Relaxed surfaces of SiTeY2 (I41/amd)

Miller indices refer to the conventional cell with roughly a = 6.0 Å, c = 12.2 Å. A slab's termination, or an adsorbate's site, needn't be the most stable one. Unless it was free, the lattice is the bulk crystal's, which may come from another functional.

A (100) slab (8 Si, 8 Te and 16 Y atoms), relaxed in r2SCAN+rVV10:
32
Lattice="6.0075 0 0 0 12.0653 0 0 0 24.3112" pbc="T T F"
Te 0 6.041 7.343
Te 3.004 9.04 7.343
Si 0 0.017 7.737
Y 3.004 0.148 7.726
Y 0 2.868 7.726
Si 3.004 2.999 7.737
Y 3.004 5.832 7.885
Y 0 9.249 7.885
Y 0 6.182 10.55
Y 3.004 8.899 10.55
Te 0 3.026 10.727
Y 3.004 3.163 10.659
Si 3.004 6.047 10.675
Si 0 9.035 10.675
Y 0 11.918 10.659
Te 3.004 12.056 10.727
Si 0 0.014 13.636
Si 3.004 3.002 13.636
Te 0 6.023 13.584
Te 3.004 9.058 13.584
Y 3.004 5.886 13.652
Y 0 9.196 13.652
Y 3.004 0.15 13.761
Y 0 2.867 13.761
Y 3.004 3.217 16.426
Y 0 11.865 16.426
Si 3.004 6.05 16.574
Y 0 6.181 16.585
Y 3.004 8.901 16.585
Si 0 9.032 16.574
Te 3.004 0.009 16.968
Te 0 3.008 16.968

A (001) slab (6 Si, 6 Te and 12 Y atoms), relaxed in r2SCAN+rVV10:
24
Lattice="6.0075 0 0 0 6.0075 0 0 0 30.7044" pbc="T T F"
Te 0 0 7.533
Si 3.004 3.004 7.803
Y 0 3.004 7.858
Y 3.004 0 8.028
Y 3.004 3.004 10.655
Si 3.004 0 10.831
Y 0 0 10.949
Te 0 3.004 10.879
Y 3.004 0 13.675
Si 0 0 13.809
Te 3.004 3.004 13.841
Y 0 3.004 14.042
Y 0 0 16.662
Te 3.004 0 16.863
Si 0 3.004 16.895
Y 3.004 3.004 17.029
Te 0 0 19.825
Y 0 3.004 19.755
Si 3.004 3.004 19.873
Y 3.004 0 20.049
Y 3.004 3.004 22.676
Y 0 0 22.847
Si 3.004 0 22.901
Te 0 3.004 23.172

A (101) slab (6 Si, 6 Te and 12 Y atoms), relaxed in r2SCAN+rVV10:
24
Lattice="6.0075 0 0 -3.0037 6.7391 0 0 0 30.0887" pbc="T T F"
Te 0 1.51 7.376
Y 3.004 1.542 8.016
Si 3.004 4.032 9.112
Y 0 4.115 9.095
Y 3.004 6.653 10.129
Si 0 6.71 10.322
Y 3.004 2.561 11.662
Te 0 2.705 11.712
Te 3.004 5.459 12.966
Y 0 5.551 13.124
Si 3.004 1.378 14.387
Y 0 1.503 14.472
Y 3.004 3.965 15.616
Si 0 4.09 15.702
Y 0 6.656 16.965
Te 0 0.008 17.122
Te 3.004 2.762 18.377
Y 0 2.907 18.427
Si 0 5.497 19.767
Y 3.004 5.554 19.96
Si 0 1.436 20.976
Y 3.004 1.352 20.994
Y 0 3.926 22.073
Te 3.004 3.958 22.713
